Relaxed structures from a DFT study of these cases:
- an O vacancy with added H near the interface of orthorhombic Hf0.5Zr0.5O2(100) on amorphous SiO2
- an O vacancy near the interface of orthorhombic Hf0.5Zr0.5O2(100) on amorphous SiO2

They can include metastable forms and reference structures, such as a clean host or a free molecule. Learned potentials proposed many of the starting structures, and made any amorphous part.

A periodic cell (HHf25O173Si37Zr25, charge +2, net moment 1 μB), relaxed in HSE06:
261
Lattice="11.3069 0 0 0.0483 11.343 0 0 0 25.8547" pbc="T T T"
O 9.686 7.973 0.018
O 11.199 10.251 0.06
O 6.743 1.058 0.187
O 2.879 5.993 0.152
O 4.955 7.642 0.231
O 9.31 1.879 0.296
O 0.342 6.77 0.319
O 7.267 8.839 0.267
O 4.893 4.117 0.421
O 2.452 10.911 0.382
Zr 2.42 1.821 0.948
Zr 9.117 4.112 0.947
Hf 1.093 4.96 0.931
Hf 3.554 9.267 1.026
Zr 11.289 8.582 1.195
Zr 4.645 5.833 1.282
Zr 6.828 10.681 1.282
Hf 10.464 0.592 1.436
Hf 5.919 2.77 1.369
Hf 8.225 7.386 1.4
O 4.242 1.609 1.807
O 8.786 10.737 1.77
O 10.912 3.709 1.852
O 6.585 6.194 1.878
O 1.856 8.457 1.893
O 7.69 3.324 2.443
O 5.326 10.097 2.431
O 0.926 1.086 2.469
O 2.021 3.397 2.455
O 8.886 5.604 2.595
O 9.901 7.926 2.563
O 3.213 5.585 2.655
O 4.157 7.923 2.661
O 11.03 10.222 2.699
O 6.483 1.022 2.761
O 0.709 6.154 2.942
O 5.297 4.032 3.021
O 7.485 8.679 2.979
O 9.794 1.623 3.117
O 3.015 10.755 3.066
Zr 4.594 0.509 3.614
Zr 0.258 2.842 3.605
Zr 7.054 5.111 3.642
Zr 2.418 7.324 3.597
Zr 9.258 9.695 3.709
Hf 7.954 1.813 4.017
Hf 3.429 4.073 4.004
Hf 10.306 6.298 4.003
Hf 5.643 8.594 3.962
Hf 1.254 10.879 3.983
O 3.521 1.987 4.504
O 10.357 4.245 4.538
O 5.834 6.539 4.486
O 1.261 8.794 4.519
O 8.107 11.104 4.556
O 0.52 1.281 5.043
O 7.309 3.559 5.07
O 2.762 5.812 5.112
O 9.577 8.093 5.056
O 5.069 10.349 5.066
O 1.685 3.546 5.24
O 8.476 5.825 5.224
O 3.95 8.084 5.276
O 10.711 10.378 5.28
O 6.197 1.296 5.359
O 4.692 4.264 5.721
O 0.189 6.536 5.72
O 6.969 8.831 5.69
O 2.472 11.088 5.746
O 9.183 2.032 5.768
Zr 0.076 8.629 6.248
Zr 2.314 1.796 6.275
Zr 9.119 4.085 6.279
Zr 4.583 6.338 6.257
Zr 6.861 10.891 6.277
Hf 10.375 0.636 6.596
Hf 1.365 5.132 6.627
Hf 8.131 7.424 6.569
Hf 3.658 9.68 6.615
Hf 5.868 2.887 6.655
O 6.434 6.247 7.117
O 10.947 3.995 7.195
O 1.916 8.595 7.159
O 8.674 10.867 7.205
O 4.133 1.765 7.251
O 0.823 1.142 7.607
O 9.886 7.974 7.646
O 7.631 3.451 7.724
O 3.139 5.666 7.674
O 5.421 10.251 7.729
O 8.794 5.7 7.848
O 11.033 10.219 7.832
O 1.989 3.399 7.946
O 4.268 7.992 7.875
O 6.521 1.174 7.995
O 0.758 6.296 8.328
O 7.523 8.576 8.336
O 9.784 1.781 8.445
O 5.259 3.993 8.421
O 3.082 10.844 8.393
Zr 2.481 7.425 8.839
Zr 0.178 2.908 8.94
Zr 6.956 5.239 8.885
Zr 9.218 9.751 8.86
Zr 4.743 0.654 8.958
Hf 1.22 10.852 9.111
Hf 10.224 6.447 9.173
Hf 7.938 1.946 9.33
Hf 3.436 4.047 9.312
Hf 5.714 8.713 9.266
O 5.715 6.656 9.672
O 1.254 8.799 9.707
O 10.389 4.422 9.888
O 3.568 1.974 10.044
O 8.311 11.296 10.008
O 0.658 1.233 10.115
O 2.75 5.819 10.222
O 9.644 8.184 10.239
O 7.318 3.721 10.402
O 8.435 5.998 10.394
O 10.715 10.41 10.356
O 5.001 10.453 10.417
O 3.848 8.203 10.538
O 6.215 1.443 10.619
O 1.629 3.536 10.632
O 7.024 9.021 10.916
O 4.688 4.337 11.036
O 0.134 6.678 11.019
O 9.171 2.243 11.149
O 2.216 10.837 11.118
Zr 4.479 6.4 11.41
Zr 0.124 8.769 11.412
Zr 2.17 1.585 11.501
Zr 9.038 4.308 11.504
Hf 10.001 0.462 11.658
Zr 6.822 11.003 11.691
Hf 1.219 5.259 11.806
Hf 8.232 7.587 11.805
Hf 3.643 9.671 11.998
Hf 5.921 3.067 12.067
O 6.391 6.434 12.126
O 10.863 4.016 12.53
O 0.272 1.498 12.612
O 8.505 11.161 12.637
O 2.979 5.9 12.767
O 9.887 8.228 12.83
O 11.017 10.332 12.944
O 3.429 0.81 12.983
O 8.77 5.849 12.98
O 6.086 1.294 13.111
O 4.618 7.828 13.09
O 5.24 10.395 13.139
O 7.423 3.87 13.208
O 1.885 3.267 13.271
Si 0.265 2.886 13.423
O 4.484 3.346 13.503
Si 6.1 7.315 13.529
O 7.295 8.347 13.485
O 0.81 5.9 13.737
Si 4.829 0.526 13.791
Si 10.307 9.288 13.996
Si 7.785 5.214 14.135
O 2.577 9.861 14.092
H 2.303 10.787 14.158
Si 2.292 6.124 14.275
Si 3.162 3.49 14.374
O 6.456 6.096 14.575
O 0.286 8.639 14.74
O 11.017 2.673 14.869
O 2.928 4.902 15.113
O 2.591 7.474 15.103
O 9.211 9.606 15.124
Si 1.801 8.861 15.196
O 4.754 0.679 15.406
O 2.863 2.346 15.474
O 8.647 5.027 15.476
O 0.384 0.297 15.968
Si 11.051 1.766 16.208
Si 4.107 1.842 16.385
O 9.513 7.361 16.442
O 5.056 3.159 16.52
O 9.51 1.54 16.612
Si 9.2 8.944 16.63
Si 9.387 5.775 16.727
O 1.761 9.549 16.65
O 10.78 5.002 17.021
Si 0.536 10.508 17.157
O 0.537 2.64 17.302
O 7.489 3.048 17.303
O 7.787 9.157 17.424
O 10.46 9.679 17.362
Si 6.04 3.576 17.746
O 3.673 1.392 17.874
Si 8.688 2.151 17.865
Si 11.067 3.817 18.11
O 6.097 5.15 18.133
O 8.624 5.57 18.113
O 0.87 11.323 18.502
O 8.076 0.933 18.705
O 9.725 3.093 18.686
Si 7.074 8.915 18.9
O 5.549 2.743 19.033
Si 7.324 5.806 19.009
O 5.463 9.059 19.185
O 0.648 4.338 19.319
O 7.306 7.378 19.281
Si 4.249 1.842 19.35
O 1.287 6.886 19.683
O 7.799 9.946 19.906
Si 8.454 0.047 19.998
O 0.573 9.353 20.038
Si 0.323 10.927 19.983
O 4.704 0.528 20.139
O 10.078 11.224 20.079
O 3.288 2.651 20.384
O 7.449 5.055 20.421
Si 1.157 5.425 20.369
O 3.09 8.705 20.414
Si 1.555 8.217 20.568
Si 4.693 8.785 20.612
O 2.62 5.074 20.916
O 0.997 0.401 21.15
O 5.072 4.338 21.226
O 8.008 0.858 21.293
Si 3.558 3.89 21.43
O 5.207 7.44 21.356
Si 4.689 0.155 21.72
Si 6.578 4.6 21.701
O 0.178 5.518 21.659
O 5.061 9.93 21.699
O 1.056 7.937 22.087
O 7.228 3.241 22.258
O 3.267 0.415 22.382
Si 7.245 1.648 22.437
O 5.754 1.043 22.544
Si 1.694 0.624 22.573
O 6.503 5.754 22.838
Si 0.447 6.618 22.823
Si 5.479 7.009 22.893
O 3.346 3.649 23.025
O 1.381 2.095 23.171
O 4.101 6.674 23.657
O 10.402 6.759 23.69
O 1.238 10.892 23.689
O 8.082 1.391 23.803
O 6.186 8.203 23.757
O 1.614 6.213 23.851
Si 2.494 2.828 24.131
Si 2.833 6.927 24.653
O 3.303 1.728 24.981
O 2.671 8.453 25.168
Si 7.931 1.895 25.299
Si 10.192 6.434 25.275
Si 5.894 8.666 25.254
Si 1.143 11.082 25.271
O 1.862 3.561 25.495
O 10.682 4.787 25.535
O 7.443 3.394 25.668
O 5.22 10.088 25.652
O 0.594 1.203 25.801
O 8.647 5.887 25.837

A periodic cell (HHf25O173Si37Zr25, net moment 1 μB), relaxed in HSE06:
261
Lattice="11.3069 0 0 0.0483 11.343 0 0 0 25.8547" pbc="T T T"
O 9.692 7.975 0.026
O 11.208 10.244 0.055
O 6.747 1.056 0.187
O 2.886 5.992 0.168
O 4.959 7.639 0.247
O 9.316 1.882 0.294
O 0.351 6.775 0.327
O 7.271 8.84 0.265
O 4.904 4.128 0.415
O 2.455 10.915 0.383
Zr 2.413 1.825 0.965
Zr 9.118 4.117 0.964
Hf 1.099 4.968 0.967
Hf 3.561 9.289 1.073
Zr 11.296 8.585 1.212
Zr 4.65 5.831 1.31
Zr 6.835 10.682 1.294
Hf 10.463 0.594 1.445
Hf 5.915 2.776 1.375
Hf 8.228 7.39 1.412
O 4.242 1.611 1.794
O 8.792 10.742 1.758
O 10.912 3.705 1.854
O 6.592 6.199 1.882
O 1.86 8.452 1.895
O 7.689 3.32 2.441
O 5.32 10.084 2.419
O 0.931 1.084 2.465
O 2.016 3.398 2.452
O 8.887 5.605 2.597
O 9.905 7.924 2.57
O 3.201 5.579 2.662
O 4.153 7.913 2.673
O 11.028 10.224 2.697
O 6.474 1.018 2.756
O 0.705 6.146 2.939
O 5.294 4.045 3.007
O 7.487 8.69 2.966
O 3.016 10.74 3.033
O 9.794 1.623 3.111
Zr 4.591 0.504 3.625
Zr 0.256 2.842 3.626
Zr 2.42 7.321 3.625
Zr 7.058 5.113 3.662
Zr 9.267 9.69 3.732
Hf 7.952 1.808 4.029
Hf 3.43 4.074 4.025
Hf 10.306 6.296 4.024
Hf 5.65 8.588 3.974
Hf 1.258 10.875 3.99
O 3.517 1.989 4.474
O 10.353 4.242 4.532
O 5.841 6.536 4.482
O 1.26 8.793 4.508
O 8.108 11.102 4.537
O 0.516 1.277 5.034
O 5.07 10.343 5.04
O 7.306 3.557 5.065
O 2.758 5.812 5.12
O 9.574 8.091 5.06
O 1.687 3.543 5.239
O 8.479 5.822 5.229
O 6.203 1.292 5.349
O 3.958 8.075 5.277
O 10.723 10.373 5.279
O 4.699 4.267 5.71
O 0.195 6.535 5.712
O 6.974 8.826 5.672
O 2.486 11.092 5.711
O 9.182 2.026 5.759
Zr 2.31 1.792 6.293
Zr 9.112 4.08 6.304
Zr 4.576 6.34 6.29
Zr 0.079 8.628 6.277
Zr 6.858 10.887 6.295
Hf 10.369 0.628 6.617
Hf 8.123 7.428 6.596
Hf 3.651 9.679 6.623
Hf 5.863 2.881 6.668
Hf 1.363 5.132 6.656
O 6.428 6.248 7.12
O 1.923 8.579 7.131
O 4.135 1.772 7.199
O 10.942 3.991 7.183
O 8.68 10.843 7.177
O 0.821 1.145 7.602
O 9.891 7.964 7.644
O 7.63 3.442 7.725
O 3.145 5.656 7.679
O 5.409 10.244 7.671
O 8.777 5.698 7.849
O 11.042 10.219 7.836
O 1.979 3.401 7.942
O 4.264 7.993 7.886
O 6.511 1.174 7.984
O 0.752 6.296 8.322
O 7.511 8.579 8.323
O 3.067 10.862 8.349
O 9.77 1.762 8.428
O 5.256 3.988 8.416
Zr 6.95 5.228 8.913
Zr 2.48 7.439 8.883
Zr 9.224 9.743 8.887
Zr 4.736 0.643 8.965
Zr 0.176 2.882 8.954
Hf 10.214 6.43 9.188
Hf 1.229 10.822 9.165
Hf 3.432 4.048 9.327
Hf 5.709 8.714 9.29
Hf 7.93 1.923 9.354
O 5.713 6.63 9.691
O 1.295 8.809 9.683
O 10.338 4.373 9.846
O 8.241 11.27 9.942
O 3.547 1.992 9.977
O 0.635 1.221 10.126
O 2.744 5.822 10.241
O 9.57 8.156 10.229
O 5.112 10.462 10.282
O 7.304 3.712 10.416
O 8.426 5.971 10.409
O 10.679 10.406 10.359
O 6.187 1.463 10.636
O 1.615 3.542 10.621
O 3.869 8.195 10.584
O 7.003 8.976 10.95
O 4.665 4.31 11.047
O 0.095 6.59 10.981
O 9.167 2.22 11.14
O 2.343 10.907 11.092
Zr 4.473 6.397 11.44
Zr 0.067 8.677 11.447
Zr 2.195 1.589 11.506
Zr 9.041 4.283 11.5
Hf 10.032 0.437 11.688
Zr 6.764 10.985 11.671
Hf 1.232 5.252 11.833
Hf 8.227 7.576 11.841
Hf 5.915 3.063 12.108
O 6.389 6.385 12.162
H 1.896 8.306 12.228
Hf 3.443 9.568 12.197
O 10.866 4.003 12.523
O 0.306 1.51 12.621
O 8.462 11.16 12.574
O 2.97 5.891 12.801
O 9.82 8.236 12.911
O 3.48 1.056 12.974
O 8.786 5.824 12.991
O 10.95 10.387 12.979
O 6.097 1.294 13.146
O 5.15 10.432 13.082
O 7.459 3.834 13.23
O 4.616 7.762 13.157
O 1.899 3.323 13.276
Si 0.292 2.895 13.426
O 7.265 8.319 13.53
O 4.543 3.465 13.575
Si 6.099 7.26 13.569
Si 4.794 0.552 13.782
O 0.788 5.89 13.755
Si 10.32 9.31 14.023
O 2.632 9.818 14.003
Si 7.815 5.183 14.145
Si 2.261 6.149 14.308
Si 3.176 3.539 14.383
O 6.487 6.047 14.614
O 0.293 8.715 14.799
O 11.042 2.702 14.879
Si 1.863 8.949 15.11
O 2.9 4.927 15.153
O 2.535 7.473 15.16
O 9.215 9.635 15.164
O 4.747 0.693 15.409
O 2.866 2.39 15.482
O 8.689 5.012 15.489
O 0.351 0.318 15.99
Si 11.049 1.786 16.208
Si 4.099 1.854 16.373
O 5.056 3.168 16.544
O 9.528 7.367 16.465
O 9.497 1.599 16.607
Si 9.245 8.958 16.647
O 1.833 9.608 16.607
Si 9.402 5.784 16.734
O 10.792 5.019 17.067
Si 0.589 10.505 17.13
O 0.53 2.642 17.328
O 7.485 3.082 17.34
O 10.512 9.671 17.391
O 7.833 9.164 17.466
Si 6.028 3.595 17.765
O 3.669 1.412 17.876
Si 8.688 2.178 17.874
Si 11.07 3.82 18.134
O 8.616 5.582 18.114
O 6.084 5.169 18.164
O 0.926 11.299 18.503
O 8.078 0.947 18.705
O 9.723 3.105 18.716
Si 7.104 8.923 18.923
Si 7.329 5.817 19.019
O 5.544 2.758 19.056
O 5.487 9.064 19.2
Si 4.242 1.853 19.347
O 7.324 7.387 19.322
O 0.653 4.33 19.352
O 1.285 6.888 19.699
O 7.811 9.966 19.936
Si 8.476 0.067 19.995
Si 0.346 10.932 19.968
O 4.694 0.533 20.134
O 0.565 9.356 20.078
O 10.101 11.25 20.052
O 3.288 2.658 20.396
O 7.455 5.058 20.431
Si 1.163 5.428 20.386
O 3.096 8.706 20.41
Si 1.56 8.221 20.58
Si 4.7 8.789 20.615
O 2.631 5.084 20.927
O 1.006 0.407 21.149
O 5.076 4.343 21.246
O 8.046 0.885 21.295
Si 3.561 3.893 21.444
O 5.205 7.447 21.369
Si 4.69 0.165 21.714
Si 6.584 4.608 21.711
O 0.192 5.519 21.681
O 5.057 9.938 21.702
O 1.078 7.934 22.103
O 7.235 3.25 22.269
O 3.273 0.432 22.385
Si 7.261 1.656 22.439
O 5.771 1.046 22.524
Si 1.697 0.634 22.576
O 6.511 5.766 22.843
Si 0.464 6.62 22.846
Si 5.478 7.016 22.908
O 3.342 3.652 23.035
O 1.379 2.106 23.169
O 4.106 6.668 23.67
O 10.414 6.764 23.703
O 1.245 10.901 23.689
O 8.086 1.394 23.808
O 6.18 8.212 23.767
O 1.63 6.215 23.869
Si 2.487 2.833 24.147
Si 2.844 6.935 24.681
O 3.295 1.726 24.981
O 2.685 8.462 25.178
Si 7.934 1.898 25.308
Si 10.201 6.436 25.291
Si 5.889 8.668 25.271
Si 1.148 11.083 25.276
O 1.86 3.566 25.506
O 10.688 4.794 25.549
O 7.447 3.397 25.666
O 5.22 10.092 25.657
O 0.592 1.203 25.797
O 8.652 5.889 25.84

A periodic cell (HHf25O173Si37Zr25, charge -1), relaxed in HSE06:
261
Lattice="11.3069 0 0 0.0483 11.343 0 0 0 25.8547" pbc="T T T"
O 9.699 7.974 0.023
O 11.211 10.239 0.059
O 6.753 1.054 0.184
O 2.889 5.989 0.17
O 4.964 7.637 0.244
O 9.323 1.88 0.281
O 0.359 6.777 0.319
O 7.278 8.841 0.252
O 4.915 4.135 0.406
O 2.46 10.917 0.376
Zr 2.413 1.827 0.969
Zr 9.121 4.117 0.966
Hf 1.103 4.972 0.98
Hf 3.568 9.3 1.085
Zr 11.303 8.582 1.218
Zr 4.657 5.832 1.317
Zr 6.846 10.679 1.296
Hf 10.466 0.598 1.449
Hf 5.917 2.779 1.372
Hf 8.233 7.392 1.41
O 8.8 10.748 1.749
O 4.246 1.613 1.778
O 10.916 3.703 1.848
O 6.599 6.204 1.877
O 1.868 8.453 1.892
O 7.693 3.32 2.433
O 2.019 3.402 2.442
O 5.318 10.081 2.401
O 0.938 1.086 2.458
O 8.894 5.607 2.589
O 9.909 7.924 2.567
O 3.201 5.58 2.661
O 4.159 7.91 2.666
O 11.032 10.227 2.699
O 6.473 1.018 2.755
O 0.709 6.149 2.928
O 7.492 8.709 2.943
O 5.299 4.055 2.993
O 3.019 10.739 3.01
O 9.799 1.629 3.102
Zr 4.591 0.503 3.624
Zr 0.261 2.846 3.632
Zr 2.432 7.325 3.634
Zr 7.07 5.116 3.665
Zr 9.276 9.691 3.74
Hf 7.957 1.81 4.035
Hf 3.439 4.079 4.031
Hf 10.315 6.298 4.029
Hf 5.661 8.593 3.968
Hf 1.264 10.88 3.991
O 3.528 1.998 4.454
O 10.359 4.247 4.52
O 5.85 6.539 4.469
O 1.275 8.8 4.507
O 8.126 11.107 4.527
O 0.524 1.282 5.022
O 5.082 10.344 5.012
O 7.312 3.561 5.058
O 2.769 5.817 5.121
O 9.588 8.095 5.053
O 1.696 3.551 5.228
O 8.49 5.825 5.22
O 3.962 8.078 5.259
O 10.74 10.377 5.287
O 6.229 1.29 5.356
O 6.995 8.829 5.641
O 9.197 2.033 5.747
O 4.711 4.27 5.702
O 0.213 6.543 5.704
O 2.506 11.105 5.684
Zr 2.314 1.802 6.295
Zr 9.116 4.085 6.315
Zr 4.593 6.349 6.29
Zr 0.088 8.636 6.289
Zr 6.88 10.882 6.305
Hf 10.37 0.638 6.636
Hf 8.139 7.438 6.6
Hf 3.657 9.691 6.611
Hf 5.872 2.88 6.676
Hf 1.374 5.142 6.665
O 6.439 6.263 7.108
O 1.927 8.588 7.148
O 4.145 1.765 7.169
O 10.956 4.006 7.16
O 8.697 10.852 7.18
O 0.835 1.15 7.587
O 9.915 7.963 7.625
O 5.408 10.246 7.614
O 7.638 3.444 7.718
O 3.161 5.673 7.685
O 8.776 5.706 7.836
O 4.286 7.989 7.847
O 1.998 3.415 7.924
O 11.057 10.225 7.865
O 6.519 1.177 8.007
O 0.774 6.293 8.336
O 7.533 8.609 8.284
O 3.068 10.851 8.327
O 9.778 1.784 8.409
O 5.26 3.992 8.403
Zr 0.187 2.899 8.949
Zr 6.955 5.226 8.921
Zr 2.522 7.442 8.877
Zr 9.265 9.748 8.927
Zr 4.729 0.656 8.965
Hf 10.216 6.432 9.19
Hf 1.244 10.823 9.214
Hf 3.443 4.07 9.341
Hf 5.738 8.711 9.26
Hf 7.946 1.929 9.386
O 5.712 6.62 9.678
O 10.292 4.349 9.798
O 1.309 8.773 9.751
O 3.577 2.05 9.948
O 8.367 11.301 9.975
O 0.648 1.241 10.091
O 9.572 8.158 10.182
O 5.238 10.478 10.167
O 2.751 5.847 10.262
O 7.311 3.717 10.416
O 8.406 5.98 10.395
O 10.775 10.357 10.439
O 3.897 8.214 10.52
O 1.613 3.588 10.601
O 6.207 1.46 10.667
O 7.035 8.973 10.909
O 11.249 6.511 11.024
O 2.505 11.031 10.993
O 4.676 4.325 11.056
O 9.176 2.237 11.162
Zr 2.205 1.636 11.485
Zr 9.066 4.306 11.49
Zr 4.469 6.426 11.456
Zr 0.265 8.591 11.576
Hf 9.982 0.406 11.694
Zr 6.683 10.958 11.714
Hf 8.255 7.6 11.805
Hf 1.274 5.331 11.857
Hf 5.912 3.072 12.136
O 6.401 6.428 12.146
H 1.973 7.838 12.158
Hf 3.177 9.461 12.173
O 10.874 4.053 12.528
O 0.303 1.543 12.561
O 8.402 11.162 12.584
O 3.075 5.782 12.891
O 9.852 8.305 12.866
O 3.419 1.173 13.022
O 8.797 5.868 12.991
O 5.035 10.479 13.005
O 10.9 10.501 13.101
O 6.05 1.309 13.175
O 7.459 3.873 13.231
O 4.604 7.77 13.155
O 1.888 3.365 13.281
Si 0.291 2.909 13.389
Si 6.106 7.315 13.539
O 7.265 8.385 13.482
O 4.561 3.497 13.619
Si 4.72 0.56 13.763
O 0.834 5.961 13.765
Si 10.277 9.36 14.039
Si 7.815 5.227 14.129
O 2.623 9.791 14.078
Si 2.311 6.132 14.349
Si 3.168 3.544 14.388
O 6.511 6.119 14.606
O 0.269 8.686 14.743
O 11.037 2.683 14.843
Si 1.828 8.919 15.145
O 2.869 4.897 15.228
O 2.533 7.456 15.223
O 9.168 9.612 15.187
O 4.701 0.663 15.406
O 2.846 2.39 15.489
O 8.676 5.026 15.486
O 0.332 0.305 15.996
Si 11.044 1.785 16.176
Si 4.074 1.831 16.365
O 9.517 7.363 16.502
O 9.491 1.607 16.584
O 5.052 3.131 16.555
Si 9.385 5.775 16.738
Si 9.204 8.946 16.666
O 1.745 9.558 16.653
O 10.775 5.013 17.072
Si 0.534 10.504 17.149
O 0.522 2.64 17.302
O 7.481 3.064 17.36
O 10.447 9.688 17.417
O 7.784 9.143 17.472
Si 6.016 3.564 17.771
O 3.649 1.396 17.879
Si 8.693 2.159 17.866
Si 11.066 3.805 18.123
O 8.598 5.563 18.119
O 6.065 5.139 18.175
O 0.863 11.317 18.514
O 8.106 0.909 18.689
O 9.727 3.08 18.716
Si 7.071 8.902 18.93
Si 7.309 5.795 19.021
O 5.539 2.727 19.067
O 5.458 9.05 19.21
Si 4.226 1.833 19.345
O 0.645 4.314 19.347
O 7.293 7.365 19.326
O 1.266 6.876 19.696
O 7.783 9.946 19.941
Si 8.455 0.044 20.001
Si 0.321 10.925 19.985
O 4.674 0.515 20.14
O 0.566 9.35 20.063
O 10.073 11.207 20.125
O 3.279 2.645 20.397
O 7.448 5.042 20.437
Si 1.154 5.413 20.38
O 3.081 8.687 20.422
Si 1.543 8.208 20.577
Si 4.682 8.776 20.629
O 2.628 5.077 20.911
O 0.994 0.403 21.154
O 5.066 4.336 21.244
O 7.995 0.883 21.276
Si 3.551 3.884 21.439
O 5.197 7.435 21.376
Si 4.672 0.154 21.722
Si 6.572 4.598 21.715
O 0.193 5.502 21.683
O 5.038 9.927 21.713
O 1.052 7.928 22.096
O 7.216 3.241 22.279
O 3.257 0.424 22.389
Si 7.239 1.646 22.444
O 5.749 1.037 22.537
Si 1.682 0.633 22.583
O 6.506 5.757 22.845
Si 0.46 6.609 22.847
Si 5.474 7.008 22.916
O 3.327 3.651 23.029
O 1.367 2.107 23.168
O 4.105 6.659 23.674
O 10.41 6.753 23.7
O 1.23 10.897 23.691
O 8.08 1.383 23.802
O 6.18 8.207 23.764
O 1.635 6.218 23.862
Si 2.478 2.832 24.149
Si 2.844 6.936 24.688
O 3.289 1.724 24.973
O 2.69 8.463 25.175
Si 7.938 1.894 25.304
Si 10.204 6.434 25.294
Si 5.89 8.668 25.27
Si 1.148 11.081 25.28
O 1.858 3.568 25.505
O 10.693 4.796 25.55
O 5.222 10.092 25.648
O 7.453 3.395 25.656
O 0.593 1.202 25.793
O 8.654 5.889 25.834
